Relaxed surfaces of ScZr2N3 (P-3m1)

Miller indices refer to the conventional cell with roughly a = 3.2 Å, c = 7.9 Å. A slab's termination, or an adsorbate's site, needn't be the most stable one. Unless it was free, the lattice is the bulk crystal's, which may come from another functional.

A (10-12) slab with N4Zr2 beyond the crystal's formula (N28Sc8Zr18), relaxed in r2SCAN:
54
Lattice="3.2204 0 0 0 19.3435 0 0 0 24.1304" pbc="T T F"
N 0 3.356 7.48
N 0 0.356 7.575
Zr 1.61 1.65 7.551
N 0 6.435 7.584
Sc 1.61 8.028 7.645
N 0 9.55 7.571
Zr 1.61 11.244 7.56
N 0 12.529 7.588
Zr 1.61 4.891 7.659
Zr 0 13.058 9.598
Zr 0 19.23 9.586
N 1.61 1.571 9.7
N 1.61 11.323 9.706
Zr 0 3.24 9.832
N 1.61 4.878 9.787
N 1.61 8.036 9.802
Zr 0 9.644 9.85
N 1.61 14.559 9.819
Sc 0 6.462 9.867
Sc 0 16.131 9.895
N 1.61 17.707 9.863
Zr 1.61 1.61 12.001
Zr 1.61 11.305 12.019
N 0 12.913 11.995
N 0 16.126 12.019
N 0 0.011 12.065
N 0 3.239 12.112
Sc 1.61 4.838 12.059
N 0 6.452 12.135
Zr 1.61 8.06 12.111
N 0 9.682 12.065
Sc 1.61 14.527 12.071
Zr 1.61 17.755 12.13
Sc 0 3.234 14.236
N 1.61 1.658 14.267
N 1.61 4.805 14.311
Zr 0 9.721 14.28
N 1.61 11.329 14.329
Sc 0 12.902 14.264
N 1.61 14.486 14.344
Zr 0 16.125 14.298
N 1.61 8.042 14.424
N 1.61 17.794 14.43
Zr 0 0.135 14.544
Zr 0 6.307 14.532
N 0 6.836 16.543
Sc 1.61 11.336 16.486
N 0 12.93 16.547
Zr 1.61 14.474 16.471
Zr 1.61 8.121 16.571
N 0 9.815 16.559
Zr 1.61 17.715 16.579
N 0 19.009 16.555
N 0 16.009 16.651

A (10-12) slab with NScZr2 beyond the crystal's formula (N28Sc10Zr20), relaxed in r2SCAN:
58
Lattice="3.2204 0 0 0 19.3435 0 0 0 24.1304" pbc="T T F"
N 0 3.231 7.439
N 0 12.981 7.409
N 0 0.013 7.529
N 0 6.452 7.542
N 0 16.169 7.547
Zr 1.61 1.642 7.613
Zr 1.61 4.814 7.632
Sc 1.61 7.911 7.576
Zr 1.61 11.458 7.557
Zr 1.61 14.56 7.609
Sc 1.61 17.732 7.601
Zr 0 0.012 9.814
N 1.61 1.616 9.758
Zr 0 3.223 9.807
N 1.61 4.854 9.783
Sc 0 6.47 9.829
N 1.61 8.03 9.773
Zr 0 9.679 9.817
N 1.61 11.292 9.775
Zr 0 12.892 9.765
N 1.61 14.557 9.768
Sc 0 16.143 9.818
N 1.61 17.733 9.775
Zr 1.61 1.643 12.03
Zr 1.61 11.315 12.036
N 0 16.11 12.033
N 0 0.011 12.065
N 0 3.255 12.097
Sc 1.61 4.848 12.077
N 0 6.437 12.064
Zr 1.61 8.05 12.094
N 0 9.682 12.065
N 0 12.928 12.066
Sc 1.61 14.517 12.054
Zr 1.61 17.722 12.1
Zr 0 0.009 14.316
Sc 0 3.222 14.313
Zr 0 9.686 14.314
Sc 0 12.894 14.301
N 1.61 14.51 14.348
Zr 0 16.141 14.323
N 1.61 1.632 14.356
N 1.61 4.807 14.362
Zr 0 6.473 14.366
N 1.61 8.073 14.355
N 1.61 11.334 14.358
N 1.61 17.749 14.372
Sc 1.61 1.632 16.529
Zr 1.61 4.805 16.521
Zr 1.61 14.551 16.499
Zr 1.61 17.723 16.518
N 0 0.008 16.602
N 0 3.196 16.583
Zr 1.61 7.907 16.573
Sc 1.61 11.453 16.554
N 0 12.913 16.589
N 0 6.384 16.722
N 0 16.134 16.692
